Relaxed structures from a DFT study of one Ar atom in amorphous SiO2

They can include metastable forms, forms that only their symmetry keeps from distorting, and reference structures, such as a clean host or a free molecule. Many lattices were held, and may come from another functional. Learned potentials proposed many of the starting structures, and made any amorphous part.

A cell of the film with one added Ar (1 Ar, 72 O and 36 Si atoms), relaxed in r2SCAN+rVV10:
109
Lattice="11.3752 -0.1831 0.0838 -0.1831 11.777 0.3769 0.0838 0.3769 11.9592" pbc="T T T"
O 2.447 0.177 0.278
Si 6.566 1.875 0.269
Si 2.947 10.493 0.499
Si 1.826 1.614 0.699
O 10.871 10.849 0.672
O 5.267 1.686 1.216
O 7.763 2.41 1.192
Si 3.94 5.637 1.317
O 0.387 1.676 1.428
O 4.558 4.185 1.635
O 2.807 2.278 1.793
Si 9.659 5.681 1.761
O 5.012 6.68 1.903
O 3.485 9.973 1.912
O 2.482 5.838 1.969
O 9.096 9.682 2.013
Si 4.332 2.664 2.11
O 11.226 5.51 2.128
Si 10.574 10.306 2.178
O 8.809 4.459 2.387
O 9.112 7.049 2.37
O 6.843 8.429 2.46
Si 8.331 2.935 2.6
O 0.246 9.352 2.572
Si 8.429 8.431 2.756
Si 10.987 1.269 2.905
O 9.556 1.965 2.928
Si 1.192 5.859 2.934
Si 5.669 7.508 3.094
O 10.616 11.438 3.344
Si 3.725 9.776 3.475
O 4.661 2.545 3.694
O 7.251 2.816 3.803
O 1.163 7.239 3.784
O 4.543 8.422 3.784
O 1.32 4.607 3.962
Si 0.921 8.829 3.957
O 4.61 11.015 4.015
O 0.418 2.098 4.069
O 6.296 6.557 4.242
O 2.303 9.634 4.22
O 8.743 8.643 4.317
Si 5.947 2.381 4.675
Si 0.417 3.555 4.789
O 10.289 3.988 4.984
O 7.084 10.505 5.056
O 5.988 0.87 5.245
O -0.008 9.146 5.22
O 8.605 6.034 5.346
Si 5.598 11.091 5.298
Si 7.112 6.624 5.639
Si 8.033 9.322 5.586
O 5.86 3.273 6.022
Si 9.437 4.841 6.059
O 0.981 3.353 6.286
O 7.166 8.121 6.256
O 4.968 10.138 6.443
O 9.194 9.833 6.572
Si 10.746 9.383 6.724
O 8.342 3.875 6.76
O 6.413 5.698 6.756
Si 6.761 4.138 7.046
O 10.455 5.479 7.134
O 2.707 11.087 7.16
O 0.111 10.835 7.287
O 2.968 8.464 7.389
Si 3.75 9.898 7.46
Si 0.651 2.588 7.653
O 10.848 8.096 7.685
O 1.541 1.257 7.775
O 10.456 1.916 7.868
Si 1.4 11.437 8.043
O 1.336 6.472 8.05
Si 11.102 6.568 8.133
O 6.51 3.869 8.607
Si 2.523 7.439 8.584
O 0.944 3.558 8.917
O 4.305 9.993 8.954
Ar 4.374 1.62 9.136
O 3.856 6.698 9.128
Si 9.964 1.27 9.273
O 8.38 0.957 9.364
O 1.605 10.762 9.499
O 10.366 6.451 9.566
O 1.836 8.188 9.855
O 10.57 11.662 9.958
Si 6.9 4.483 10.057
O 6.481 10.696 10.12
O 8.51 4.702 10.206
O 6.134 5.901 10.266
Si 5.079 9.94 10.345
Si 0.405 3.383 10.444
Si 4.809 6.817 10.445
O 10.479 2.217 10.49
Si 1.249 9.533 10.49
Si 9.852 5.468 10.734
O 5.239 8.366 10.731
O 11.014 9.298 10.848
Si 7.521 11.692 10.818
O 6.374 3.381 11.11
O 11.149 4.557 11.102
Si 10.283 10.698 11.236
O 1.664 2.864 11.315
O 8.678 10.707 11.394
O 4.286 10.821 11.445
O 7.019 0.816 11.591
O 3.934 6.262 11.689
O 1.954 9.798 11.914
O 9.503 6.199 12.125

A cell of the film with one added Ar (1 Ar, 72 O and 36 Si atoms), relaxed in r2SCAN+rVV10:
109
Lattice="11.3752 -0.1831 0.0838 -0.1831 11.777 0.3769 0.0838 0.3769 11.9592" pbc="T T T"
O 2.444 0.187 0.275
Si 6.564 1.872 0.272
Si 2.953 10.507 0.493
Si 1.822 1.62 0.705
O 10.875 10.843 0.673
O 5.275 1.677 1.232
O 7.766 2.423 1.179
Si 3.942 5.634 1.324
O 0.386 1.669 1.438
O 4.556 4.176 1.62
Si 9.652 5.679 1.747
O 2.808 2.272 1.801
O 5.02 6.662 1.924
O 3.506 9.984 1.9
O 2.486 5.831 1.98
O 9.095 9.669 2
Si 4.333 2.661 2.114
O 11.227 5.528 2.085
Si 10.573 10.29 2.174
O 8.827 4.449 2.391
O 9.1 7.038 2.37
O 6.84 8.428 2.46
Si 8.335 2.93 2.594
O 0.24 9.332 2.569
Si 8.427 8.426 2.753
Si 10.979 1.248 2.908
O 9.549 1.946 2.923
Si 1.176 5.848 2.919
Si 5.675 7.504 3.104
O 10.61 11.418 3.342
Si 3.729 9.775 3.465
O 4.659 2.556 3.7
O 7.252 2.809 3.793
O 1.145 7.218 3.788
O 4.547 8.423 3.782
O 1.268 4.571 3.918
Si 0.919 8.813 3.953
O 4.607 11.017 4.012
O 0.401 2.062 4.086
O 2.303 9.62 4.198
O 6.313 6.569 4.258
O 8.748 8.646 4.311
Si 5.95 2.383 4.673
Si 0.399 3.528 4.788
O 10.271 3.954 5.004
O 7.084 10.505 5.053
O 5.986 0.872 5.243
O 0.005 9.142 5.224
O 8.616 6.023 5.349
Si 5.598 11.091 5.293
Si 8.044 9.329 5.582
Ar 3.498 5.669 5.729
Si 7.132 6.628 5.652
O 5.877 3.284 6.014
Si 9.44 4.831 6.074
O 0.991 3.344 6.28
O 7.192 8.126 6.267
O 4.966 10.131 6.432
O 9.209 9.854 6.557
Si 10.756 9.393 6.723
O 8.35 3.876 6.798
O 6.444 5.706 6.779
Si 6.764 4.139 7.058
O 10.47 5.483 7.128
O 2.716 11.098 7.157
O 0.124 10.846 7.285
O 2.955 8.477 7.402
Si 3.752 9.903 7.457
Si 0.667 2.589 7.657
O 10.842 8.107 7.69
O 1.569 1.265 7.8
O 10.475 1.907 7.866
Si 1.412 11.444 8.047
O 1.327 6.484 8.071
Si 11.093 6.577 8.137
O 6.473 3.854 8.61
Si 2.52 7.445 8.595
O 0.946 3.568 8.918
O 4.32 10.004 8.944
O 3.857 6.705 9.131
Si 9.976 1.266 9.272
O 8.391 0.956 9.365
O 1.613 10.756 9.497
O 10.336 6.453 9.558
O 1.847 8.187 9.876
O 10.578 11.656 9.958
Si 6.876 4.473 10.057
O 6.486 10.703 10.121
O 8.489 4.688 10.196
O 6.124 5.898 10.272
Si 5.082 9.951 10.341
Si 0.403 3.392 10.444
O 10.489 2.212 10.488
Si 4.806 6.825 10.451
Si 1.256 9.535 10.498
Si 9.826 5.464 10.724
O 5.236 8.377 10.733
Si 7.53 11.694 10.819
O 11.021 9.294 10.851
O 6.35 3.368 11.108
O 11.129 4.562 11.094
Si 10.287 10.694 11.236
O 1.658 2.883 11.329
O 8.683 10.703 11.391
O 4.281 10.849 11.424
O 7.029 0.814 11.595
O 3.932 6.279 11.699
O 1.959 9.807 11.92
O 9.47 6.193 12.115

A cell of the film with one added Ar (1 Ar, 72 O and 36 Si atoms), relaxed in r2SCAN+rVV10:
109
Lattice="11.3752 -0.1831 0.0838 -0.1831 11.777 0.3769 0.0838 0.3769 11.9592" pbc="T T T"
O 2.42 0.149 0.334
Si 6.574 1.877 0.275
Si 2.933 10.478 0.508
Si 1.818 1.605 0.709
O 10.875 10.839 0.662
O 5.276 1.69 1.222
O 7.767 2.439 1.185
Si 3.936 5.645 1.316
O 0.38 1.692 1.435
O 4.566 4.193 1.611
Si 9.676 5.697 1.748
O 2.81 2.291 1.779
O 5.021 6.69 1.876
O 3.512 9.933 1.896
O 2.498 5.837 2.008
O 9.097 9.687 2.001
Si 4.335 2.677 2.101
O 11.242 5.532 2.122
Si 10.576 10.307 2.173
O 8.834 4.47 2.376
O 9.118 7.056 2.364
O 6.848 8.433 2.473
Si 8.336 2.954 2.595
O 0.247 9.357 2.579
Si 8.437 8.438 2.753
Si 10.976 1.272 2.908
O 9.544 1.964 2.932
Si 1.193 5.866 2.951
Si 5.674 7.497 3.084
O 10.612 11.441 3.337
Si 3.743 9.76 3.466
O 4.658 2.573 3.687
O 7.25 2.85 3.793
O 1.164 7.247 3.8
O 4.548 8.401 3.79
O 1.296 4.613 3.98
Si 0.929 8.839 3.963
O 4.639 10.999 3.99
O 0.408 2.096 4.075
O 6.298 6.524 4.215
O 2.317 9.642 4.208
O 8.772 8.661 4.308
Si 5.948 2.404 4.663
Si 0.399 3.55 4.8
O 10.266 3.972 4.991
O 7.111 10.529 5.062
O 5.992 0.887 5.212
O 0.013 9.16 5.234
O 8.601 6.038 5.344
Si 5.616 11.103 5.28
Si 7.102 6.621 5.617
Si 8.045 9.326 5.575
O 5.867 3.284 6.018
Si 9.432 4.847 6.062
O 7.139 8.131 6.198
O 0.962 3.34 6.297
O 4.974 10.168 6.433
O 9.201 9.802 6.586
O 6.403 5.714 6.749
Si 10.76 9.376 6.742
O 8.338 3.901 6.79
Si 6.75 4.156 7.052
O 10.474 5.489 7.11
O 2.706 11.097 7.171
O 0.112 10.838 7.305
O 2.989 8.475 7.371
Si 3.761 9.913 7.451
Si 0.638 2.58 7.667
O 10.884 8.087 7.702
O 1.549 1.262 7.816
O 10.449 1.886 7.865
O 1.38 6.463 8.009
Si 11.146 6.548 8.121
Si 1.401 11.441 8.063
O 6.477 3.894 8.611
Si 2.545 7.444 8.562
O 0.897 3.566 8.928
O 4.32 9.996 8.943
O 3.875 6.712 9.12
Ar 8.031 8.203 9.236
Si 9.954 1.236 9.266
O 8.37 0.933 9.366
O 1.607 10.756 9.515
O 10.456 6.38 9.568
O 1.839 8.181 9.831
O 10.556 11.623 9.943
Si 6.883 4.491 10.066
O 8.495 4.729 10.202
O 6.457 10.709 10.153
O 6.106 5.896 10.316
Si 5.054 9.954 10.355
O 10.467 2.17 10.491
Si 0.382 3.348 10.459
Si 4.787 6.828 10.465
Si 1.25 9.514 10.491
Si 9.861 5.449 10.74
O 5.196 8.383 10.765
Si 7.521 11.684 10.838
O 11.015 9.273 10.852
O 6.375 3.357 11.095
O 11.11 4.496 11.162
Si 10.279 10.674 11.233
O 1.656 2.82 11.302
O 8.675 10.685 11.397
O 4.245 10.862 11.422
O 7.044 0.81 11.622
O 3.886 6.276 11.691
O 1.953 9.77 11.919
O 9.52 6.222 12.112

A cell of the film with one added Ar (1 Ar, 72 O and 36 Si atoms), relaxed in r2SCAN+rVV10:
109
Lattice="11.3752 -0.1831 0.0838 -0.1831 11.777 0.3769 0.0838 0.3769 11.9592" pbc="T T T"
O 2.446 0.174 0.265
Si 6.563 1.864 0.257
Si 2.945 10.49 0.491
Si 1.827 1.615 0.67
O 10.866 10.835 0.681
O 7.785 2.418 1.135
O 5.286 1.686 1.233
Si 3.949 5.642 1.311
O 0.393 1.677 1.407
O 4.569 4.19 1.625
O 2.815 2.292 1.752
Si 9.678 5.704 1.756
O 5.027 6.682 1.894
O 3.491 9.977 1.903
O 2.496 5.849 1.972
O 9.086 9.69 2.036
Si 4.336 2.671 2.102
O 11.24 5.527 2.144
Si 10.569 10.304 2.192
O 8.823 4.464 2.34
O 9.115 7.054 2.39
Si 8.342 2.941 2.549
O 6.843 8.427 2.501
O 0.232 9.346 2.593
Si 8.432 8.434 2.783
Si 10.993 1.277 2.884
O 9.562 1.971 2.896
Si 1.211 5.871 2.945
Si 5.658 7.502 3.106
O 10.626 11.448 3.344
Si 3.724 9.778 3.467
O 4.654 2.558 3.69
O 7.249 2.814 3.737
O 1.185 7.249 3.799
O 4.518 8.411 3.777
O 0.425 2.114 4.042
O 1.348 4.616 3.972
Si 0.925 8.837 3.974
O 4.631 11.005 3.998
O 2.301 9.661 4.215
O 6.256 6.549 4.268
O 8.76 8.647 4.34
Si 5.966 2.385 4.64
Si 0.418 3.565 4.771
O 10.298 4.023 4.926
O 7.093 10.5 5.078
O 6.002 0.876 5.212
O 0.008 9.144 5.249
O 8.589 6.04 5.311
Si 5.606 11.093 5.289
Si 7.101 6.619 5.647
Si 8.041 9.317 5.609
O 5.935 3.275 5.988
Si 9.459 4.871 6.014
O 0.925 3.334 6.284
O 7.165 8.116 6.267
O 4.953 10.16 6.438
O 9.201 9.824 6.599
O 8.402 3.886 6.743
O 6.443 5.684 6.782
Si 10.759 9.392 6.751
Si 6.82 4.122 7.037
O 10.483 5.533 7.066
O 2.713 11.133 7.195
O 0.12 10.856 7.297
O 2.94 8.498 7.377
Si 3.74 9.922 7.46
Si 0.594 2.585 7.659
O 10.871 8.117 7.729
O 1.524 1.282 7.836
O 10.416 1.869 7.862
Ar 3.638 3.77 8.004
O 1.353 6.474 8.038
Si 11.119 6.57 8.122
Si 1.396 11.462 8.073
O 6.597 3.82 8.596
Si 2.52 7.462 8.573
O 0.813 3.594 8.91
O 4.307 9.974 8.951
O 3.862 6.74 9.114
Si 9.937 1.239 9.277
O 8.356 0.925 9.367
O 10.38 6.394 9.546
O 1.597 10.765 9.519
O 1.824 8.188 9.852
O 10.551 11.637 9.967
Si 6.899 4.46 10.055
O 6.479 10.672 10.122
O 6.111 5.87 10.231
O 8.496 4.707 10.265
Si 5.075 9.925 10.345
Si 4.808 6.813 10.436
O 10.435 2.19 10.498
Si 0.35 3.368 10.453
Si 1.24 9.528 10.5
O 5.248 8.356 10.743
Si 9.85 5.47 10.754
Si 7.51 11.667 10.83
O 11.008 9.282 10.864
O 6.339 3.351 11.086
O 11.112 4.527 11.164
O 1.642 2.84 11.272
Si 10.271 10.679 11.25
O 8.667 10.687 11.414
O 4.276 10.824 11.427
O 7.002 0.792 11.598
O 3.933 6.259 11.681
O 1.952 9.786 11.922
O 9.539 6.263 12.12

A cell of the film with one added Ar (1 Ar, 72 O and 36 Si atoms), relaxed in r2SCAN+rVV10:
109
Lattice="11.3752 -0.1831 0.0838 -0.1831 11.777 0.3769 0.0838 0.3769 11.9592" pbc="T T T"
Si 6.477 1.888 0.242
O 2.391 0.165 0.313
Si 2.91 10.493 0.51
Si 1.758 1.61 0.692
O 10.906 10.833 0.669
O 5.162 1.627 1.152
O 7.55 2.632 1.17
Si 3.948 5.631 1.306
O 0.313 1.68 1.407
O 4.528 4.144 1.485
O 2.734 2.304 1.775
Si 9.713 5.638 1.801
O 5.123 6.582 1.857
O 3.501 9.971 1.9
Si 4.278 2.659 2.04
O -0.071 5.712 1.997
O 9.216 9.535 1.952
O 2.562 5.859 2.086
Si 10.644 10.249 2.169
O 8.961 4.361 2.438
O 6.913 8.381 2.403
O 9.15 6.948 2.521
Si 8.266 2.918 2.574
O 0.356 9.351 2.596
O 9.339 1.74 2.731
Si 10.845 1.226 2.834
Si 8.486 8.375 2.77
Si 1.216 5.85 2.97
Si 5.746 7.451 3.035
O 10.617 11.389 3.326
Si 3.795 9.718 3.444
O 4.665 2.624 3.612
O 4.594 8.346 3.696
O 7.251 2.838 3.835
O 1.141 7.207 3.855
O 4.731 10.936 3.942
O 0.126 2.163 4.013
O 1.28 4.57 3.968
Si 0.983 8.812 3.998
O 6.378 6.547 4.216
O 2.405 9.548 4.248
O 8.734 8.728 4.314
Ar 2.504 0.762 4.509
Si 5.902 2.429 4.647
Si 0.306 3.57 4.778
O 10.229 4.089 5.006
O 5.872 0.916 5.214
O 0.052 9.186 5.248
O 7.132 10.626 5.161
Si 5.601 11.119 5.294
O 8.631 6.16 5.477
Si 8.044 9.383 5.606
Si 7.102 6.691 5.657
O 5.789 3.335 5.985
Si 9.399 4.894 6.124
O 7.111 8.204 6.23
O 0.901 3.277 6.251
O 4.914 10.158 6.4
O 9.226 9.824 6.598
O 8.266 3.921 6.747
O 6.356 5.763 6.74
Si 10.773 9.367 6.756
Si 6.684 4.196 7.019
O 10.432 5.419 7.241
O 2.719 11.092 7.295
O 2.941 8.462 7.386
O 0.136 10.792 7.372
Si 3.753 9.882 7.472
Si 0.591 2.565 7.651
O 10.835 8.053 7.684
O 1.514 1.261 7.836
O 10.404 1.868 7.86
O 1.319 6.459 8.103
Si 1.395 11.438 8.143
Si 11.082 6.546 8.195
O 6.427 3.931 8.577
Si 2.506 7.447 8.595
O 0.853 3.568 8.9
O 4.377 9.921 8.937
O 3.851 6.726 9.135
Si 9.921 1.233 9.273
O 8.339 0.925 9.381
O 10.33 6.463 9.626
O 1.599 10.795 9.612
O 1.829 8.207 9.862
O 10.535 11.63 9.961
Si 6.822 4.479 10.051
O 8.432 4.716 10.239
O 6.46 10.696 10.203
O 6.065 5.888 10.336
Si 0.339 3.368 10.434
Si 5.057 9.937 10.375
O 10.425 2.189 10.483
Si 4.761 6.838 10.48
Si 1.233 9.522 10.543
Si 9.786 5.463 10.773
O 5.212 8.374 10.801
O 10.995 9.273 10.871
Si 7.514 11.687 10.877
O 6.27 3.299 11.003
O 11.071 4.526 11.121
O 1.605 2.839 11.29
Si 10.273 10.68 11.255
O 8.674 10.704 11.442
O 4.206 10.855 11.402
O 7.066 0.827 11.668
O 3.829 6.326 11.701
O 1.932 9.755 11.975
O 9.466 6.185 12.181

A cell of the film with one added Ar (1 Ar, 72 O and 36 Si atoms), relaxed in r2SCAN+rVV10:
109
Lattice="11.3752 -0.1831 0.0838 -0.1831 11.777 0.3769 0.0838 0.3769 11.9592" pbc="T T T"
O 2.5 0.19 0.216
Si 6.606 1.851 0.282
Si 2.98 10.495 0.457
Si 1.901 1.611 0.707
O 10.854 10.819 0.699
O 7.826 2.41 1.158
O 5.335 1.674 1.265
Si 3.939 5.625 1.294
O 0.461 1.63 1.421
O 4.547 4.164 1.592
Si 9.665 5.715 1.727
O 2.868 2.209 1.848
O 2.479 5.822 1.947
O 5.019 6.654 1.89
O 3.494 9.963 1.874
Si 4.38 2.658 2.13
O 11.22 5.507 2.132
O 9.026 9.754 2.085
Si 10.529 10.331 2.215
O 9.141 7.111 2.287
O 8.766 4.525 2.355
O 6.826 8.402 2.513
Si 8.377 2.974 2.559
O 0.181 9.358 2.6
Si 8.417 8.44 2.772
Si 11.045 1.298 2.895
O 9.67 2.092 2.851
Si 1.196 5.862 2.925
Si 5.638 7.475 3.105
Si 3.713 9.759 3.439
O 10.593 11.479 3.363
O 4.721 2.592 3.713
O 7.314 2.786 3.768
O 1.174 7.252 3.759
O 4.487 8.382 3.761
O 1.33 4.627 3.975
Si 0.908 8.835 3.955
O 4.635 10.973 3.971
O 0.476 2.108 4.07
O 2.284 9.662 4.178
O 6.219 6.508 4.261
O 8.764 8.567 4.337
Si 6.021 2.351 4.657
Si 0.444 3.56 4.804
O 10.306 3.971 4.992
O 7.093 10.419 5.045
O 6.019 0.823 5.176
O 0.008 9.126 5.247
O 8.55 5.962 5.283
Si 5.617 11.042 5.257
Si 7.072 6.558 5.633
Si 8.036 9.24 5.601
Ar 9.083 0.928 5.693
O 5.987 3.193 6.034
Si 9.459 4.858 6.042
O 0.999 3.359 6.308
O 7.15 8.051 6.26
O 4.965 10.113 6.408
O 9.186 9.726 6.611
Si 10.766 9.391 6.744
O 6.407 5.636 6.772
O 8.423 3.911 6.852
O 10.493 5.604 7.025
Si 6.82 4.095 7.079
O 2.695 11.054 7.108
O 0.083 10.908 7.24
O 2.989 8.444 7.391
Si 3.755 9.886 7.435
Si 0.725 2.597 7.691
O 1.609 1.255 7.784
O 10.971 8.16 7.764
O 10.535 1.95 7.967
Si 1.405 11.435 8.004
O 1.367 6.444 8.056
Si 11.143 6.593 8.117
O 6.527 3.812 8.629
Si 2.555 7.413 8.584
O 4.329 10.024 8.919
O 1.052 3.559 8.953
O 3.896 6.676 9.109
O 8.455 0.986 9.441
Si 10.045 1.28 9.357
O 1.598 10.707 9.434
O 10.351 6.412 9.511
O 1.875 8.153 9.866
O 10.612 11.643 9.999
Si 6.917 4.444 10.073
O 6.513 10.723 10.083
O 8.531 4.653 10.225
O 6.161 5.87 10.271
Si 5.117 9.946 10.302
Si 4.846 6.809 10.427
Si 0.5 3.408 10.478
Si 1.265 9.507 10.464
O 10.605 2.2 10.571
Si 9.873 5.45 10.711
O 5.285 8.367 10.674
Si 7.56 11.681 10.832
O 11.036 9.264 10.854
O 6.376 3.341 11.118
O 11.197 4.581 11.085
Si 10.3 10.658 11.254
O 1.763 2.943 11.374
O 8.692 10.653 11.386
O 4.324 10.818 11.41
O 7.048 0.779 11.62
O 3.953 6.283 11.67
O 1.975 9.814 11.875
O 9.534 6.209 12.087

A cell of the film (72 O and 36 Si atoms), relaxed in r2SCAN+rVV10:
108
Lattice="11.3752 -0.1831 0.0838 -0.1831 11.777 0.3769 0.0838 0.3769 11.9592" pbc="T T T"
O 2.437 0.18 0.274
Si 6.569 1.872 0.271
Si 2.95 10.503 0.488
Si 1.823 1.618 0.698
O 10.87 10.844 0.677
O 5.275 1.677 1.223
O 7.764 2.427 1.184
Si 3.943 5.633 1.32
O 0.385 1.68 1.428
O 4.56 4.177 1.625
O 2.81 2.273 1.792
Si 9.662 5.684 1.757
O 5.019 6.669 1.909
O 3.506 9.983 1.894
O 2.488 5.83 1.98
O 9.087 9.69 2.024
Si 4.335 2.659 2.109
O 11.231 5.516 2.121
Si 10.569 10.306 2.184
O 8.818 4.463 2.394
O 9.119 7.054 2.365
O 6.844 8.422 2.471
Si 8.333 2.94 2.596
O 0.236 9.347 2.575
Si 8.431 8.43 2.763
Si 10.986 1.27 2.905
O 9.553 1.963 2.924
Si 1.192 5.861 2.937
Si 5.667 7.503 3.1
O 10.619 11.44 3.347
Si 3.731 9.782 3.459
O 4.661 2.545 3.694
O 7.252 2.817 3.797
O 1.167 7.242 3.786
O 4.537 8.423 3.774
O 1.306 4.612 3.969
Si 0.924 8.833 3.956
O 4.622 11.017 4
O 0.417 2.098 4.069
O 2.305 9.646 4.198
O 6.283 6.558 4.257
O 8.751 8.634 4.323
Si 5.95 2.379 4.671
Si 0.413 3.552 4.796
O 10.281 3.974 5
O 7.09 10.498 5.055
O 5.996 0.867 5.237
O 0.008 9.153 5.229
O 8.594 6.02 5.345
Si 5.604 11.088 5.287
Si 7.107 6.62 5.649
Si 8.04 9.317 5.59
O 5.865 3.273 6.016
Si 9.431 4.837 6.068
O 0.988 3.342 6.288
O 7.175 8.118 6.266
O 4.963 10.132 6.424
O 9.201 9.836 6.572
Si 10.754 9.392 6.73
O 8.34 3.877 6.785
O 6.41 5.697 6.769
Si 6.753 4.134 7.053
O 10.454 5.491 7.128
O 2.706 11.084 7.153
O 0.114 10.85 7.292
O 2.968 8.462 7.39
Si 3.752 9.896 7.449
Si 0.666 2.582 7.66
O 10.854 8.106 7.694
O 1.571 1.261 7.802
O 10.474 1.898 7.868
Si 1.409 11.44 8.048
O 1.332 6.473 8.053
Si 11.098 6.574 8.134
O 6.482 3.855 8.61
Si 2.522 7.436 8.585
O 0.94 3.565 8.918
O 4.32 10.002 8.936
O 3.855 6.695 9.128
Si 9.975 1.26 9.274
O 8.391 0.946 9.366
O 1.612 10.751 9.498
O 10.353 6.448 9.562
O 1.842 8.181 9.861
O 10.58 11.652 9.965
Si 6.883 4.475 10.057
O 6.485 10.697 10.123
O 8.494 4.696 10.203
O 6.126 5.897 10.271
Si 5.077 9.948 10.336
Si 0.403 3.386 10.444
Si 4.803 6.819 10.448
O 10.485 2.21 10.489
Si 1.254 9.527 10.494
Si 9.837 5.464 10.73
O 5.227 8.374 10.729
Si 7.531 11.686 10.822
O 11.021 9.289 10.855
O 6.359 3.366 11.105
O 11.135 4.556 11.101
Si 10.287 10.689 11.241
O 1.663 2.874 11.318
O 8.683 10.693 11.394
O 4.276 10.849 11.416
O 7.036 0.812 11.599
O 3.93 6.269 11.694
O 1.961 9.796 11.916
O 9.493 6.195 12.123

A cell of the film with one added Ar (1 Ar, 72 O and 36 Si atoms), relaxed in r2SCAN+rVV10:
109
Lattice="11.7281 0.0129 -0.0083 0.0129 11.4017 0.174 -0.0083 0.174 11.5722" pbc="T T T"
Si 3.399 1.827 0.226
Si 11.467 8.78 0.225
Si 2.356 10.306 0.249
O 2.464 0.519 0.263
O 3.643 5.276 0.399
Si 5.247 5.379 0.514
O 0.789 9.959 0.503
O 8.785 6.444 0.842
O 7.834 11.152 0.937
O 11.369 3.281 1.022
O 3.214 9.465 1.351
O 10.856 8.038 1.541
O 5.847 9.439 1.538
O 3.83 2.449 1.667
Si 9.359 7.496 1.932
Si 7.331 9.974 1.926
O 8.356 8.747 2.036
O 5.478 5.631 2.1
Si 4.469 9.842 2.301
Si 0.067 3.678 2.527
O 4.371 11.425 2.488
Si 4.498 1.518 2.817
O 1.601 3.266 2.779
O 11.642 5.281 2.88
O 6.08 1.775 3.05
O 8.702 1.379 3.323
O 9.476 6.691 3.334
O 7.172 10.675 3.381
O 10.809 2.869 3.476
Si 4.917 5.551 3.631
Si 7.236 0.805 3.68
O 3.834 4.368 3.792
O 4.461 9.285 3.804
Ar 0.469 10.984 3.923
Si 2.699 3.235 3.972
Si 10.806 6.06 4.031
O 3.547 1.841 4.09
Si 9.415 2.566 4.172
O 8.32 3.771 4.184
O 4.15 6.833 4.236
O 6.254 5.406 4.522
O 11.508 7.314 4.8
Si 4.112 8.257 4.986
O 10.493 4.99 5.223
O 7.032 0.804 5.275
O 1.819 3.361 5.319
Si 7.305 4.457 5.255
O 2.64 8.64 5.554
O 9.737 2.112 5.684
O 6.432 3.305 5.981
O 9.607 8.833 5.974
Si 10.926 7.911 6.205
O 5.117 8.332 6.261
O 8.173 5.276 6.361
Si 6.668 1.795 6.491
Si 9.768 5.282 6.663
Si 2.066 3.693 6.865
O 2.257 5.305 6.935
O 9.351 11.148 6.895
Si 9.373 1.302 7.034
O 0.407 8.674 6.95
Si 2.015 8.817 7.036
O 5.324 1.239 7.14
O 10.337 6.711 7.131
O 7.198 9.567 7.135
Si 8.815 9.661 7.121
O 3.392 2.984 7.402
O 7.906 1.781 7.539
Si 5.812 8.862 7.627
O 2.385 10.227 7.739
O 0.846 3.228 7.8
O 10.113 4.199 7.795
O 2.708 7.671 7.983
O 10.5 1.635 8.133
Si 4.374 2.007 8.19
Si 2.238 6.164 8.295
Si 11.113 3.102 8.437
O 4.873 9.902 8.466
O 9.31 9.144 8.581
O 6.144 7.634 8.656
O 0.715 6.243 8.835
O 3.561 0.797 8.894
Si 3.46 10.584 8.911
O 5.32 2.935 9.143
O 3.088 5.38 9.434
O 11.187 3.268 10.032
O 7.898 6.112 9.985
O 8.49 11.203 10.042
Si 6.827 7.338 10.099
Si 8.879 9.623 10.059
O 2.902 10.067 10.348
Si 0.27 6.408 10.372
O 10.437 6.167 10.451
O 7.621 8.704 10.556
O 7.327 2.037 10.7
Si 5.89 2.745 10.655
O 2.696 3.192 10.937
Si 2.631 4.813 10.899
O 0.571 7.899 10.9
O 10.148 9.488 11.03
Si 8.332 0.847 11.109
Si 9.031 5.74 11.08
O 4.866 1.625 11.24
O 1.149 5.355 11.237
O 5.773 6.833 11.229
Si 10.34 3.097 11.402
O 9.105 4.165 11.422
O 9.722 1.598 11.5
O 5.88 4.163 11.473
